Relaxed point defects in LiInO2 (R-3m)

Each is one defect in a periodic cell, named by the atoms that it adds and removes. Nearby atoms may have rearranged, and its site needn't be the most stable one. Unless it was free, the lattice is the bulk crystal's, which may come from another functional.

O in place of one Li atom (In18Li17O37, charge -1), loosely relaxed in r2SCAN:
72
Lattice="-9.5275 0 0 -4.7638 8.2511 0 -3.1758 3.6671 -9.9757" pbc="T T T"
Li -6.281 3.732 -9.961
Li -9.435 9.217 -9.964
O -10.589 4.858 -9.258
O -11.817 4.188 -8.808
O -7.92 4.563 -8.669
O -12.749 7.289 -8.703
O -9.561 7.356 -8.676
O -11.193 10.041 -8.687
O -14.362 10.07 -8.7
O -4.951 4.593 -8.607
O -6.424 7.306 -8.649
O -8.04 9.917 -8.607
In -12.838 5.468 -7.466
In -9.531 5.493 -7.523
In -14.348 8.221 -7.541
In -11.167 8.217 -7.492
In -15.988 10.903 -7.474
In -12.76 10.985 -7.501
In -9.59 10.972 -7.52
In -6.421 5.486 -7.417
In -8 8.198 -7.417
O -9.649 3.654 -6.378
O -11.179 6.321 -6.379
O -6.431 3.615 -6.25
O -12.775 9.132 -6.308
O -9.618 9.13 -6.251
O -3.264 3.623 -6.246
O -8.009 6.379 -6.237
O -4.817 6.443 -6.249
O -6.367 9.115 -6.25
Li -11.193 4.531 -5.054
Li -4.696 4.514 -4.951
Li -7.906 4.61 -4.994
Li -12.813 7.429 -4.964
Li -9.502 7.364 -4.991
Li -6.306 7.358 -4.963
Li -14.302 9.991 -4.964
Li -11.202 10.041 -4.988
Li -3.211 1.899 -4.943
O -9.517 5.506 -3.764
O -11.142 2.737 -3.735
O -7.934 2.724 -3.727
O -4.713 2.779 -3.726
O -12.73 5.478 -3.73
O -6.344 5.519 -3.724
O -14.265 8.267 -3.665
O -11.141 8.276 -3.729
O -7.935 8.259 -3.723
In -9.526 3.669 -2.581
In -6.334 3.693 -2.561
In -11.116 6.415 -2.595
In -1.565 0.911 -2.461
In -3.159 3.674 -2.464
In -7.951 6.415 -2.514
In -4.752 6.447 -2.453
In -9.517 9.178 -2.545
In -7.924 0.933 -2.343
O -9.546 1.937 -1.359
O -6.242 1.922 -1.404
O -11.08 4.607 -1.352
O -12.61 7.275 -1.352
O -3.159 1.825 -1.299
O -7.946 4.577 -1.341
O -4.756 4.61 -1.299
O -9.548 7.335 -1.346
O -6.417 7.3 -1.344
Li -9.542 5.443 -0.076
Li -11.055 8.027 -0.064
Li -10.992 2.558 -0.013
Li -4.765 2.716 -0.014
Li -7.919 2.935 -0.04
Li -3.277 5.591 -0.009

O in place of one Li atom (In18Li17O37, charge -3), loosely relaxed in r2SCAN:
72
Lattice="-9.5275 0 0 -4.7638 8.2511 0 -3.1758 3.6671 -9.9757" pbc="T T T"
O -7.952 4.551 -8.65
O -6.338 7.337 -8.663
O -12.722 7.364 -8.666
O -14.274 10.044 -8.659
O -11.043 4.61 -8.635
O -4.853 4.571 -8.586
O -9.557 7.334 -8.65
O -7.984 10.007 -8.583
O -11.147 10.061 -8.619
In -12.716 5.469 -7.591
In -15.902 10.995 -7.569
In -9.53 5.494 -7.456
In -6.368 5.502 -7.472
In -7.941 8.23 -7.472
In -7.963 2.734 -7.433
In -4.767 2.745 -7.437
In -14.303 8.238 -7.435
In -11.136 8.233 -7.432
O -9.552 3.64 -6.282
O -3.146 3.681 -6.309
O -11.155 6.399 -6.291
O -7.945 6.413 -6.287
O -4.748 6.414 -6.278
O -12.722 9.152 -6.251
O -6.344 9.169 -6.267
O -6.393 3.66 -6.248
O -9.55 9.132 -6.25
Li -11.246 4.52 -5.112
Li -7.813 4.501 -5.028
Li -9.52 7.493 -5.021
Li -4.757 4.805 -4.878
Li -12.858 7.354 -4.872
Li -14.342 9.929 -4.866
Li -11.24 10.009 -4.853
Li -7.757 9.992 -4.871
Li -6.217 7.441 -4.82
O -9.517 5.507 -3.879
O -11.149 2.693 -3.711
O -7.895 2.704 -3.709
O -4.764 2.748 -3.664
O -12.761 5.5 -3.716
O -6.289 5.497 -3.712
O -14.296 8.249 -3.701
O -11.126 8.313 -3.709
O -7.913 8.304 -3.714
In -9.522 3.712 -2.701
In -11.073 6.404 -2.696
In -7.962 6.403 -2.678
In -6.351 3.68 -2.493
In -3.163 3.677 -2.516
In -9.514 9.161 -2.487
In -8.014 0.875 -2.174
In -1.498 0.878 -2.121
In -4.754 6.521 -2.131
O -11.096 4.598 -1.377
O -7.946 4.6 -1.369
O -9.514 7.318 -1.368
O -6.316 1.857 -1.258
O -3.201 1.87 -1.258
O -4.749 4.552 -1.26
O -9.524 2.35 -1.234
O -12.259 7.086 -1.236
O -6.769 7.092 -1.223
O -14.269 8.266 -1.015
Li -9.531 5.503 -0.167
Li -8.069 2.894 -0.068
Li -10.958 2.972 -0.09
Li -12.449 5.545 -0.082
Li -4.761 2.754 -0.036
Li -6.553 5.591 -0.02
Li -7.971 8.015 -0.017
Li -11.087 8.096 -0.049

O in place of one Li atom (In18Li17O37, charge +2, atomic moments summing to 0.9 μB), loosely relaxed in r2SCAN:
72
Lattice="-9.5275 0 0 -4.7638 8.2511 0 -3.1758 3.6671 -9.9757" pbc="T T T"
Li -7.952 6.431 -9.957
O -8.327 11.311 -9.962
Li -6.575 3.827 -9.924
O -8.139 10.29 -9.048
O -11.095 4.638 -8.66
O -7.968 4.627 -8.665
O -12.748 7.348 -8.713
O -9.511 7.401 -8.66
O -14.368 10.109 -8.707
O -11.168 10.116 -8.67
O -4.896 4.646 -8.603
O -6.428 7.415 -8.645
In -11.103 2.837 -7.501
In -7.998 2.775 -7.504
In -12.742 5.525 -7.529
In -9.559 5.534 -7.475
In -14.32 8.28 -7.482
In -11.167 8.27 -7.509
In -4.91 2.825 -7.412
In -6.407 5.552 -7.413
In -7.978 8.194 -7.366
O -3.219 3.655 -6.382
O -6.447 9.274 -6.372
O -9.544 3.69 -6.268
O -11.15 6.462 -6.297
O -4.786 6.466 -6.262
O -12.745 9.198 -6.29
O -9.529 9.223 -6.347
O -6.444 3.703 -6.22
O -7.992 6.408 -6.201
Li -6.471 1.836 -4.971
Li -9.472 1.963 -4.999
Li -3.127 1.952 -5.027
Li -8.011 4.503 -5.045
Li -11.097 4.59 -4.98
Li -4.69 4.606 -4.988
Li -12.646 7.321 -5.035
Li -9.685 7.265 -5.023
Li -6.275 7.279 -4.891
O -11.095 2.755 -3.752
O -12.649 5.438 -3.764
O -9.53 5.46 -3.765
O -7.914 2.732 -3.71
O -4.716 2.736 -3.707
O -11.076 8.243 -3.732
O -6.289 5.547 -3.624
O -14.303 8.197 -3.61
O -7.809 8.214 -3.622
In -7.971 6.357 -2.611
In -1.527 0.985 -2.509
In -6.318 3.631 -2.523
In -3.132 3.633 -2.5
In -9.496 3.658 -2.517
In -4.623 6.345 -2.534
In -11.059 6.398 -2.545
In -12.684 9.148 -2.477
In -9.495 9.16 -2.519
O -12.582 7.276 -1.369
O -6.328 1.811 -1.301
O -3.124 1.792 -1.294
O -9.502 1.888 -1.334
O -11.076 4.578 -1.319
O -7.886 4.625 -1.34
O -4.728 4.558 -1.311
O -9.42 7.315 -1.342
O -6.095 7.272 -0.922
Li -12.457 5.378 -0.061
Li -6.497 0.035 -0.017
Li -8.056 2.546 -0.022
Li -11.035 2.688 -0.011
Li -6.469 5.175 -0.039
Li -9.484 5.507 -0.044

O in place of one Li atom (In18Li17O37, charge -2, atomic moments summing to 0.9 μB), relaxed in r2SCAN:
72
Lattice="-9.5275 0 0 -4.7638 8.2511 0 -3.1758 3.6671 -9.9757" pbc="T T T"
Li -7.924 6.545 -9.94
Li -6.395 3.993 -9.83
O -12.701 7.32 -8.701
O -14.298 10.104 -8.674
O -11.054 4.605 -8.608
O -7.904 4.562 -8.594
O -4.853 4.609 -8.553
O -9.497 7.26 -8.631
O -6.358 7.315 -8.64
O -7.943 10.018 -8.555
O -11.128 10.071 -8.583
In -11.125 2.758 -7.497
In -12.705 5.485 -7.52
In -11.091 8.226 -7.515
In -14.291 8.259 -7.522
In -7.937 2.735 -7.426
In -4.764 2.751 -7.423
In -9.509 5.481 -7.422
In -6.35 5.522 -7.351
In -7.94 8.23 -7.449
O -3.16 3.678 -6.26
O -11.132 6.428 -6.276
O -4.724 6.467 -6.263
O -12.708 9.133 -6.294
O -9.535 9.144 -6.25
O -6.323 9.167 -6.259
O -9.526 3.635 -6.24
O -6.354 3.655 -6.185
O -7.938 6.432 -6.218
Li -11.198 4.57 -5.052
Li -12.707 7.478 -5.061
Li -7.94 4.44 -4.971
Li -9.55 7.48 -5.036
Li -4.727 4.475 -4.943
Li -6.292 7.494 -4.935
Li -14.363 9.967 -4.919
Li -11.143 10.048 -4.895
Li -7.793 9.974 -4.882
O -12.682 5.397 -3.786
O -9.513 5.43 -3.836
O -11.112 8.284 -3.757
O -11.13 2.612 -3.657
O -7.892 2.704 -3.69
O -4.774 2.739 -3.653
O -6.308 5.501 -3.673
O -14.274 8.264 -3.723
O -7.917 8.28 -3.715
In -11.07 6.359 -2.678
In -9.53 3.633 -2.583
In -7.989 6.385 -2.632
In -4.652 6.374 -2.601
In -3.15 3.609 -2.482
In -9.516 9.14 -2.461
In -6.353 3.666 -2.422
In -12.734 9.116 -2.37
In -6.298 9.062 -2.214
O -11.098 4.556 -1.374
O -7.992 4.587 -1.383
O -12.408 7.243 -1.383
O -9.659 7.279 -1.392
O -6.345 1.827 -1.258
O -9.477 1.999 -1.28
O -4.718 4.589 -1.308
O -3.215 1.878 -1.219
O -7.187 7.449 -1.087
O -5.134 7.61 -1.033
Li -9.304 5.646 -0.123
Li -12.72 5.717 -0.091
Li -6.078 6.268 -0.059
Li -11.122 8.093 -0.063
Li -7.986 2.678 -0.003
Li -10.99 2.859 -0.019

O in place of one In atom (In17Li18O37, charge +1, atomic moments summing to 1.7 μB), loosely relaxed in r2SCAN:
72
Lattice="-9.5275 0 0 -4.7638 8.2511 0 -3.1758 3.6671 -9.9757" pbc="T T T"
Li -11.028 6.436 -9.951
Li -6.314 3.652 -9.908
Li -12.422 9.333 -9.92
Li -14.297 11.844 -9.94
Li -7.894 11.799 -9.939
O -11.112 4.567 -8.674
O -4.766 4.575 -8.679
O -12.677 7.349 -8.73
O -9.529 7.348 -8.655
O -6.372 7.333 -8.721
O -14.274 10.105 -8.698
O -11.097 10.095 -8.669
O -7.93 10.089 -8.658
O -7.927 4.563 -8.65
In -14.283 8.257 -7.589
In -7.94 2.758 -7.464
In -4.753 2.763 -7.461
In -12.7 5.512 -7.519
In -9.508 5.503 -7.483
In -6.35 5.505 -7.464
In -11.105 8.247 -7.482
In -7.932 8.252 -7.459
In -11.102 2.75 -7.436
O -9.522 3.669 -6.255
O -6.347 3.661 -6.266
O -3.177 3.688 -6.255
O -11.111 6.424 -6.291
O -7.928 6.429 -6.266
O -4.753 6.468 -6.338
O -12.693 9.155 -6.296
O -9.523 9.182 -6.253
O -6.305 9.158 -6.284
Li -12.76 7.324 -5.08
Li -14.082 9.853 -5.083
Li -7.85 4.579 -5.02
Li -11.229 4.791 -5.003
Li -9.537 7.419 -4.999
Li -6.297 7.363 -5.025
Li -11.192 10.039 -4.983
Li -3.397 1.855 -4.925
Li -4.584 4.511 -4.907
O -4.867 2.691 -3.776
O -12.713 5.702 -3.844
O -7.946 2.73 -3.713
O -9.585 5.47 -3.663
O -6.381 5.488 -3.708
O -14.35 8.322 -3.678
O -11.102 8.317 -3.692
O -7.96 8.304 -3.67
O -11.395 3.006 -3.459
In -11.167 6.466 -2.587
In -7.955 0.914 -2.47
In -9.41 3.671 -2.516
In -6.294 3.688 -2.469
O -2.686 3.677 -2.499
In -7.947 6.428 -2.527
In -4.757 6.359 -2.531
In -4.756 0.951 -2.406
In -6.393 9.122 -2.405
O -11.381 4.339 -1.547
O -9.583 1.888 -1.347
O -6.386 1.854 -1.291
O -7.977 4.612 -1.285
O -9.59 7.243 -1.314
O -12.717 7.307 -1.311
O -6.354 7.291 -1.289
O -3.176 1.647 -1.151
O -4.895 4.663 -1.202
Li -4.578 2.87 -0.078
Li -1.692 2.551 -0.025
Li -3.43 5.448 -0.041
Li -6.361 5.504 -0.009

O in place of one In atom (In17Li18O37, charge -1), loosely relaxed in r2SCAN:
72
Lattice="-9.5275 0 0 -4.7638 8.2511 0 -3.1758 3.6671 -9.9757" pbc="T T T"
Li -8.204 6.244 -9.953
Li -12.647 9.198 -9.97
Li -9.703 9.174 -9.9
Li -11.101 11.691 -9.925
O -4.777 4.525 -8.667
O -11.138 4.567 -8.675
O -7.969 4.587 -8.71
O -12.699 7.307 -8.674
O -9.535 7.304 -8.704
O -6.305 7.358 -8.671
O -14.294 10.078 -8.688
O -11.131 10.06 -8.719
O -8.005 10.085 -8.654
In -12.723 5.478 -7.473
In -9.552 5.478 -7.457
In -6.346 5.494 -7.514
In -11.127 8.221 -7.492
In -7.931 8.243 -7.488
In -15.9 10.978 -7.499
In -12.723 10.996 -7.501
In -4.785 2.733 -7.405
In -14.277 8.252 -7.444
O -9.53 3.646 -6.312
O -6.41 3.66 -6.335
O -11.121 6.413 -6.298
O -7.937 6.4 -6.306
O -4.769 6.417 -6.298
O -9.56 9.108 -6.322
O -12.682 9.172 -6.311
O -6.344 9.163 -6.301
O -3.174 3.658 -6.237
Li -9.59 1.933 -4.97
Li -8.004 4.584 -5.018
Li -12.658 7.247 -4.95
Li -9.61 7.284 -5.004
Li -6.258 7.312 -4.986
Li -11.164 10.052 -5.017
Li -3.146 2.098 -4.794
Li -11.342 4.453 -4.786
Li -4.495 4.451 -4.779
O -4.962 2.637 -3.904
O -11.004 2.699 -3.782
O -12.694 5.618 -3.771
O -8.004 2.739 -3.707
O -9.473 5.535 -3.724
O -6.303 5.519 -3.668
O -14.298 8.237 -3.704
O -11.152 8.194 -3.703
O -7.912 8.294 -3.659
In -1.576 0.992 -2.566
In -6.337 3.61 -2.636
In -9.573 9.214 -2.626
In -9.585 3.693 -2.513
In -11.128 6.346 -2.497
In -7.917 6.434 -2.502
In -4.692 6.382 -2.542
In -12.729 9.151 -2.516
O -3.411 3.547 -1.753
O -9.569 1.842 -1.281
O -6.394 1.815 -1.317
O -3.399 2.154 -1.263
O -4.633 4.259 -1.258
O -7.788 4.587 -1.33
O -12.718 7.31 -1.282
O -6.318 7.369 -1.311
O -9.457 7.459 -1.323
O -10.766 4.767 -1.138
Li -10.967 2.998 -0.062
Li -12.392 5.266 -0.064
Li -11.119 8.197 -0.054
Li -7.939 2.722 -0.041
Li -4.816 8.202 -0.003

O in place of one In atom (In17Li18O37, charge -3), loosely relaxed in r2SCAN:
72
Lattice="-9.5275 0 0 -4.7638 8.2511 0 -3.1758 3.6671 -9.9757" pbc="T T T"
Li -7.959 11.831 -9.961
O -7.965 4.584 -8.689
O -12.676 7.29 -8.709
O -9.525 7.291 -8.669
O -6.359 7.345 -8.726
O -14.217 10.146 -8.681
O -11.094 10.11 -8.684
O -11.11 4.592 -8.641
O -8.013 10.136 -8.584
O -4.645 4.505 -8.548
In -6.313 5.507 -7.618
In -14.282 8.269 -7.604
In -7.933 2.765 -7.481
In -11.11 8.252 -7.545
In -7.92 8.26 -7.497
In -15.877 10.984 -7.515
In -12.677 5.497 -7.399
In -9.512 5.494 -7.429
In -4.76 2.741 -7.334
O -6.286 9.151 -6.358
O -9.535 3.652 -6.302
O -6.394 3.708 -6.316
O -7.879 6.405 -6.33
O -11.098 6.456 -6.287
O -4.767 6.469 -6.349
O -9.558 9.098 -6.306
O -12.689 9.156 -6.342
O -3.129 3.671 -6.171
Li -9.648 1.872 -5.015
Li -6.428 1.949 -4.958
Li -7.781 4.686 -5.005
Li -6.193 7.319 -5.026
Li -9.731 7.388 -4.963
Li -12.712 7.345 -4.944
Li -11.306 4.517 -4.786
Li -4.589 4.557 -4.756
Li -3.184 2.275 -4.643
O -4.983 2.732 -3.89
O -10.993 2.688 -3.794
O -6.368 5.583 -3.759
O -12.716 5.671 -3.788
O -7.942 2.805 -3.737
O -9.548 5.601 -3.734
O -14.305 8.254 -3.722
O -11.134 8.251 -3.708
O -7.95 8.37 -3.621
In -7.954 0.957 -2.561
In -4.819 1.041 -2.57
In -9.587 3.719 -2.574
In -1.555 0.995 -2.507
In -6.308 3.732 -2.529
In -4.71 6.377 -2.465
In -7.946 6.485 -2.527
In -11.187 6.371 -2.443
O -3.698 2.415 -1.363
O -7.976 4.65 -1.374
O -9.445 1.89 -1.309
O -6.442 1.881 -1.303
O -9.525 7.447 -1.324
O -6.325 7.353 -1.317
O -12.706 7.452 -1.312
O -10.945 4.639 -1.216
O -5.013 4.719 -1.197
Li -3.237 4.199 -0.767
O -2.642 1.573 -0.742
Li -7.956 2.67 -0.075
Li -10.771 2.809 -0.102
Li -5.105 2.81 -0.065
Li -9.568 5.521 -0.107
Li -6.268 5.65 -0.051
Li -7.963 8.096 -0.019
Li -11.141 8.209 -0.042

O in place of one In atom (In17Li18O37, charge -5), relaxed in r2SCAN:
72
Lattice="-9.5275 0 0 -4.7638 8.2511 0 -3.1758 3.6671 -9.9757" pbc="T T T"
Li -7.909 5.93 -9.968
Li -12.703 9.721 -9.959
Li -10.919 6.374 -9.878
Li -14.515 11.794 -9.846
O -6.582 7.058 -8.985
O -12.534 7.202 -8.757
O -9.629 7.221 -8.687
O -11.144 10.07 -8.651
O -4.775 4.42 -8.645
O -7.967 4.53 -8.589
O -7.966 10.075 -8.634
O -14.262 10.27 -8.553
O -11.086 4.414 -8.498
In -14.364 8.119 -8.379
In -8 8.136 -7.687
In -12.684 5.418 -7.491
In -6.346 5.492 -7.473
In -11.172 8.226 -7.464
In -9.564 5.436 -7.368
In -9.521 10.943 -7.384
In -7.911 2.735 -7.349
In -11.088 2.565 -6.978
O -6.175 8.71 -6.874
O -4.712 6.411 -6.505
O -11.131 6.444 -6.278
O -7.984 6.419 -6.319
O -9.526 9.056 -6.345
O -6.33 3.694 -6.23
O -3.268 3.688 -6.212
O -12.563 9.215 -6.155
O -9.386 3.716 -6.112
Li -12.659 7.29 -5.058
Li -6.403 8.326 -5.055
Li -4.79 4.92 -4.969
Li -9.344 7.435 -5.049
Li -13.928 9.9 -4.88
Li -10.955 9.902 -4.948
O -11.052 2.013 -4.832
Li -7.869 4.455 -4.8
Li -10.458 3.845 -4.453
Li -3.146 3.033 -4.317
O -12.862 5.759 -3.829
O -4.955 2.616 -3.745
O -6.399 5.408 -3.68
O -11.168 8.209 -3.655
O -7.965 8.163 -3.72
O -14.351 8.333 -3.636
O -8.073 2.81 -3.469
O -9.526 5.369 -3.515
O -11.423 3.406 -2.784
In -1.699 1.246 -2.662
In -11.249 6.22 -2.528
In -7.94 6.419 -2.501
In -4.831 6.456 -2.539
In -9.546 9.129 -2.527
In -7.956 0.915 -2.442
In -6.238 3.647 -2.423
In -9.595 3.734 -1.846
O -9.61 7.291 -1.375
O -12.728 7.343 -1.261
O -6.382 7.374 -1.305
O -3.304 1.589 -1.235
O -9.516 1.708 -1.199
O -6.375 1.81 -1.194
Li -3.009 3.569 -1.2
O -7.815 4.641 -1.167
O -4.81 4.737 -1.215
O -11.021 4.927 -0.671
Li -2.911 0.119 -0.059
Li -6.368 5.544 -0.079
Li -3.549 5.86 -0.097
Li -0.239 0.091 -0.035

O in place of one In atom (In17Li18O37, charge +2, atomic moments summing to 0.8 μB), loosely relaxed in r2SCAN:
72
Lattice="-9.5275 0 0 -4.7638 8.2511 0 -3.1758 3.6671 -9.9757" pbc="T T T"
Li -4.803 6.251 -9.965
Li -9.569 9.153 -9.969
Li -11.015 6.441 -9.941
Li -12.426 9.313 -9.907
Li -11.062 11.805 -9.879
Li -7.896 11.798 -9.926
Li -14.285 11.866 -9.929
O -11.103 4.566 -8.68
O -7.904 4.566 -8.672
O -4.77 4.576 -8.701
O -12.673 7.344 -8.728
O -6.368 7.332 -8.71
O -14.261 10.101 -8.704
O -11.091 10.085 -8.674
O -7.919 10.084 -8.664
O -9.527 7.344 -8.646
In -14.282 8.256 -7.583
In -7.937 2.75 -7.472
In -4.746 2.754 -7.467
In -12.69 5.503 -7.521
In -9.507 5.492 -7.481
In -6.333 5.507 -7.463
In -11.106 8.245 -7.472
In -11.089 2.747 -7.44
In -7.919 8.255 -7.445
O -9.505 3.667 -6.261
O -6.346 3.652 -6.27
O -3.173 3.68 -6.269
O -11.115 6.416 -6.272
O -7.921 6.418 -6.266
O -4.73 6.455 -6.323
O -12.69 9.154 -6.291
O -6.297 9.162 -6.277
O -9.519 9.18 -6.248
Li -12.735 7.392 -5.102
Li -14.074 9.864 -5.084
Li -7.833 4.569 -5.034
Li -11.176 4.773 -5.026
Li -6.286 7.34 -5.033
Li -9.553 7.415 -5.016
Li -11.202 10.043 -4.997
Li -3.39 1.859 -4.95
Li -4.598 4.484 -4.933
O -4.886 2.703 -3.799
O -12.725 5.585 -3.811
O -7.954 2.728 -3.709
O -6.384 5.506 -3.695
O -14.33 8.279 -3.683
O -11.138 8.272 -3.701
O -7.971 8.333 -3.657
O -9.609 5.486 -3.643
O -11.404 3.016 -3.46
In -7.962 0.91 -2.473
In -4.791 0.954 -2.462
In -9.424 3.679 -2.515
In -6.301 3.692 -2.48
O -2.69 3.678 -2.503
In -7.957 6.445 -2.529
In -4.784 6.365 -2.491
In -11.159 6.461 -2.537
In -6.384 9.129 -2.455
O -11.394 4.331 -1.55
O -9.607 1.882 -1.364
O -6.383 1.855 -1.307
O -7.977 4.624 -1.286
O -12.725 7.293 -1.318
O -9.568 7.302 -1.306
O -6.386 7.342 -1.281
O -3.2 1.788 -1.178
O -4.915 4.664 -1.191
Li -4.636 2.91 -0.038
Li -3.43 5.447 -0.02

O in place of one In atom (In17Li18O37, charge -2, atomic moments summing to 0.9 μB), loosely relaxed in r2SCAN:
72
Lattice="-9.5275 0 0 -4.7638 8.2511 0 -3.1758 3.6671 -9.9757" pbc="T T T"
O -11.126 4.597 -8.657
O -7.958 4.623 -8.698
O -12.68 7.313 -8.711
O -9.542 7.315 -8.665
O -6.37 7.357 -8.712
O -11.101 10.117 -8.708
O -14.233 10.157 -8.688
O -4.703 4.556 -8.596
O -8.015 10.151 -8.598
In -6.338 5.523 -7.56
In -14.283 8.295 -7.587
In -7.937 2.781 -7.498
In -11.126 8.278 -7.526
In -7.935 8.281 -7.477
In -15.875 11.001 -7.512
In -4.777 2.763 -7.372
In -12.693 5.506 -7.423
In -9.527 5.5 -7.43
O -4.768 6.484 -6.35
O -9.528 3.669 -6.302
O -6.394 3.704 -6.309
O -7.907 6.43 -6.304
O -11.117 6.465 -6.296
O -9.566 9.134 -6.298
O -12.695 9.186 -6.332
O -6.304 9.17 -6.345
O -3.153 3.685 -6.192
Li -9.595 1.912 -5.046
Li -6.42 1.91 -4.984
Li -7.827 4.663 -4.997
Li -9.724 7.341 -4.982
Li -6.165 7.275 -5.037
Li -12.706 7.31 -4.949
Li -11.324 4.505 -4.793
Li -4.53 4.514 -4.751
Li -3.161 2.193 -4.71
O -10.981 2.671 -3.801
O -4.934 2.712 -3.83
O -12.709 5.646 -3.778
O -7.935 2.784 -3.728
O -9.541 5.585 -3.73
O -6.362 5.569 -3.74
O -14.27 8.214 -3.742
O -11.146 8.229 -3.728
O -7.949 8.382 -3.606
In -7.943 0.945 -2.557
In -4.858 0.985 -2.598
In -9.58 3.711 -2.575
In -6.255 9.192 -2.6
In -6.319 3.718 -2.53
In -11.176 6.353 -2.453
In -4.706 6.357 -2.467
In -7.946 6.472 -2.521
O -3.622 2.485 -1.373
O -7.967 4.636 -1.366
O -9.48 1.864 -1.323
O -6.408 1.868 -1.303
O -12.7 7.429 -1.315
O -6.328 7.398 -1.331
O -9.514 7.453 -1.327
O -10.928 4.639 -1.206
O -5.004 4.701 -1.18
O -2.707 1.64 -0.774
Li -3.205 4.391 -0.607
Li -7.963 2.695 -0.062
Li -10.729 2.829 -0.091
Li -9.546 5.486 -0.089
Li -5.168 2.799 -0.011
Li -6.298 5.598 -0.014
Li -7.978 8.063 -0.006
Li -4.752 8.15 -0.006
Li -11.162 8.161 -0.041

O in place of one In atom (In17Li18O37, charge -4, atomic moments summing to 0.9 μB), loosely relaxed in r2SCAN:
72
Lattice="-9.5275 0 0 -4.7638 8.2511 0 -3.1758 3.6671 -9.9757" pbc="T T T"
Li -7.913 6.11 -9.971
Li -10.985 6.409 -9.935
Li -14.468 11.832 -9.93
O -6.466 7.202 -8.809
O -12.59 7.243 -8.727
O -9.582 7.257 -8.706
O -11.147 10.077 -8.656
O -4.783 4.433 -8.624
O -11.1 4.451 -8.564
O -7.977 4.555 -8.625
O -7.939 10.088 -8.601
O -14.317 10.178 -8.623
In -14.29 8.146 -7.839
In -7.979 8.177 -7.597
In -12.703 5.438 -7.517
In -6.358 5.481 -7.486
In -11.152 8.224 -7.497
In -7.948 2.731 -7.426
In -9.559 5.461 -7.408
In -9.539 10.949 -7.379
In -11.137 2.66 -7.174
O -6.274 8.885 -6.585
O -4.739 6.405 -6.413
O -11.141 6.426 -6.294
O -7.981 6.411 -6.3
O -12.766 9.114 -6.319
O -9.577 9.07 -6.313
O -9.467 3.679 -6.198
O -6.389 3.662 -6.25
O -3.249 3.706 -6.221
Li -12.671 7.255 -5.027
Li -9.365 7.395 -4.983
Li -4.759 4.94 -4.928
Li -6.397 8.073 -4.899
Li -10.914 9.925 -4.924
Li -13.982 9.956 -4.877
Li -7.883 4.484 -4.819
O -11.092 2.029 -4.693
Li -10.674 4.123 -4.634
Li -3.22 2.92 -4.374
O -4.956 2.608 -3.752
O -12.818 5.735 -3.822
O -6.366 5.427 -3.661
O -11.14 8.238 -3.68
O -7.962 8.156 -3.668
O -9.498 5.407 -3.607
O -14.337 8.292 -3.619
O -8.043 2.794 -3.534
O -11.395 3.267 -2.979
In -11.205 6.297 -2.562
In -7.945 0.915 -2.458
In -1.67 1.124 -2.525
In -7.92 6.407 -2.465
In -4.776 6.414 -2.478
In -9.525 9.15 -2.485
In -6.229 3.642 -2.438
In -9.564 3.723 -2.038
Li -2.946 3.585 -1.291
O -9.572 7.304 -1.339
O -6.35 7.384 -1.291
O -3.286 1.638 -1.187
O -9.488 1.742 -1.214
O -6.371 1.814 -1.212
O -7.813 4.61 -1.191
O -4.775 4.669 -1.195
O -12.71 7.359 -1.249
O -11.024 4.902 -0.956
Li -6.31 5.455 -0.061
Li -12.805 5.736 -0.053
Li -2.996 0.091 -0.03
Li -0.158 0.051 -0.023
Li -9.659 5.899 -0.018

Li in place of one O atom (In18Li19O35, charge +1), loosely relaxed in r2SCAN:
72
Lattice="-9.5275 0 0 -4.7638 8.2511 0 -3.1758 3.6671 -9.9757" pbc="T T T"
Li -14.112 6.35 -9.926
Li -15.852 9.354 -9.921
O -11.094 4.595 -8.745
O -7.947 4.567 -8.746
O -4.761 4.595 -8.744
O -9.547 7.335 -8.746
O -6.322 7.353 -8.748
O -11.085 10.101 -8.665
O -7.93 10.081 -8.741
O -12.699 7.272 -8.645
O -14.344 10.119 -8.642
In -9.519 5.507 -7.577
In -6.356 5.515 -7.61
In -7.934 8.239 -7.609
In -4.715 2.781 -7.474
In -14.291 8.25 -7.511
In -11.11 8.25 -7.512
In -12.701 11.006 -7.511
In -11.182 2.799 -7.416
In -12.695 5.421 -7.423
O -7.931 6.422 -6.369
O -9.511 3.709 -6.284
O -6.347 3.712 -6.308
O -11.074 6.41 -6.284
O -4.801 6.406 -6.289
O -6.382 9.138 -6.288
O -12.7 9.169 -6.3
O -9.49 9.15 -6.306
Li -10.627 4.866 -5.06
Li -5.278 4.887 -5.09
Li -7.94 9.478 -5.091
Li -7.94 4.602 -5.03
Li -9.516 7.323 -5.027
Li -6.34 7.341 -5.042
Li -12.704 7.417 -5.027
Li -14.21 10.041 -5.026
Li -11.165 10.05 -5.022
Li -3.196 3.646 -4.699
O -7.939 2.74 -3.733
O -11.2 2.804 -3.691
O -4.679 2.794 -3.691
O -12.697 5.392 -3.691
O -9.494 5.518 -3.725
O -6.381 5.515 -3.718
O -7.941 8.212 -3.718
O -14.282 8.252 -3.725
O -11.118 8.251 -3.733
In -9.525 3.667 -2.538
In -6.349 3.666 -2.532
In -11.114 6.416 -2.537
In -7.933 6.418 -2.474
In -4.758 6.407 -2.526
In -12.693 9.169 -2.501
In -9.526 9.164 -2.528
In -6.354 9.171 -2.529
In -3.167 3.67 -2.226
O -9.533 1.847 -1.34
O -6.332 1.844 -1.345
O -3.179 1.767 -1.285
O -11.044 4.624 -1.274
O -7.945 4.572 -1.33
O -4.819 4.608 -1.283
O -12.694 7.318 -1.337
O -9.538 7.33 -1.328
O -6.333 7.343 -1.332
Li -9.548 5.492 -0.065
Li -3.15 0.023 -0.034
Li -4.909 2.676 -0.034
Li -7.976 2.767 -0.015
Li -6.325 5.508 -0.032
Li -11.126 8.213 -0.007
Li -4.775 8.242 -0.01
